Relaxed structures: I4/mmm SnF4(001) on Fm-3m LiF(100)

1 cell of SnF4(001) on 2 of LiF(100), with [010] along [001]; the film is strained by −2.4% and −2.4% in the plane and +0.5% along its normal. The learned potential PET-MAD placed the film on the substrate, for up to three pairs of terminations. DFT then relaxed up to 6 Å on each side of the interface, with the rest of the substrate held and the rest of the film rigid, and the same atoms of each slab alone.

The interface (38 F, 18 Li and 5 Sn atoms), relaxed in r2SCAN+rVV10:
61
Lattice="2.8046 2.8046 0 -2.8046 2.8046 0 0 0 50.4" pbc="T T F"
F -1.398 1.402 6.507
F -1.398 4.207 6.507
Li -2.803 2.803 6.59
Li 0.001 2.803 6.59
Li -1.398 1.404 8.523
F -2.802 2.804 8.534
F 0.003 2.804 8.534
Li -1.398 4.209 8.523
Li 0 0 10.523
F -1.402 1.402 10.523
F 1.402 1.402 10.523
Li 0 2.805 10.523
F 0 0 12.506
Li -1.402 1.402 12.506
Li 1.402 1.402 12.506
F 0 2.805 12.506
Li 0 0 14.489
F -1.402 1.402 14.489
F 1.402 1.402 14.489
Li 0 2.805 14.489
F 0 0 16.473
Li -1.402 1.402 16.473
Li 1.402 1.402 16.473
F 0 2.805 16.473
F -1.403 1.403 18.472
F 1.402 1.403 18.472
Li -0.002 2.804 18.466
Li 2.802 2.804 18.472
Li 1.4 1.403 20.472
F -0.001 2.805 20.456
F 2.803 2.805 20.465
Li 1.4 4.207 20.472
Li -0.004 2.804 22.373
F 1.4 1.403 22.478
Li 2.801 2.805 22.464
F 1.4 4.208 22.478
F 2.797 2.812 24.659
Sn -0.008 0.008 26.535
F -1.41 1.41 26.509
F 1.394 1.411 26.509
F -0.006 0.009 28.43
F -0.019 2.814 28.48
F 1.384 1.41 30.375
Sn -0.016 2.815 30.379
F 1.385 4.218 30.376
F -0.017 2.814 32.285
F 2.788 2.813 32.295
F 1.385 1.413 34.2
Sn 2.789 2.815 34.202
F 1.384 4.215 34.199
F -0.017 2.813 36.118
F 2.788 2.814 36.109
F 1.384 1.41 38.022
Sn -0.016 2.815 38.025
F 1.385 4.218 38.023
F -0.015 2.814 39.922
F 2.787 2.814 40.042
Sn 2.787 2.808 41.939
F 1.385 1.406 41.957
F 1.389 4.216 41.958
F 2.778 2.808 43.821

The strained slab of I4/mmm SnF4(001) alone (20 F and 5 Sn atoms), relaxed in r2SCAN+rVV10:
25
Lattice="2.8046 2.8046 0 -2.8046 2.8046 0 0 0 33.6" pbc="T T F"
F 2.784 2.812 7.228
F 1.382 1.411 9.078
Sn 2.784 2.813 9.104
F 1.382 4.216 9.08
F 2.783 2.817 10.999
F -0.02 2.819 11.081
F 1.38 1.413 12.974
Sn -0.019 2.819 12.977
F 1.382 4.221 12.975
F -0.02 2.817 14.884
F 2.784 2.817 14.893
F 1.382 1.417 16.798
Sn 2.786 2.819 16.8
F 1.38 4.218 16.797
F -0.021 2.817 18.716
F 2.784 2.817 18.707
F 1.38 1.413 20.62
Sn -0.019 2.819 20.623
F 1.382 4.221 20.621
F -0.019 2.818 22.521
F 2.784 2.817 22.64
Sn 2.784 2.811 24.538
F 1.381 1.409 24.555
F 1.385 4.219 24.557
F 2.775 2.812 26.419
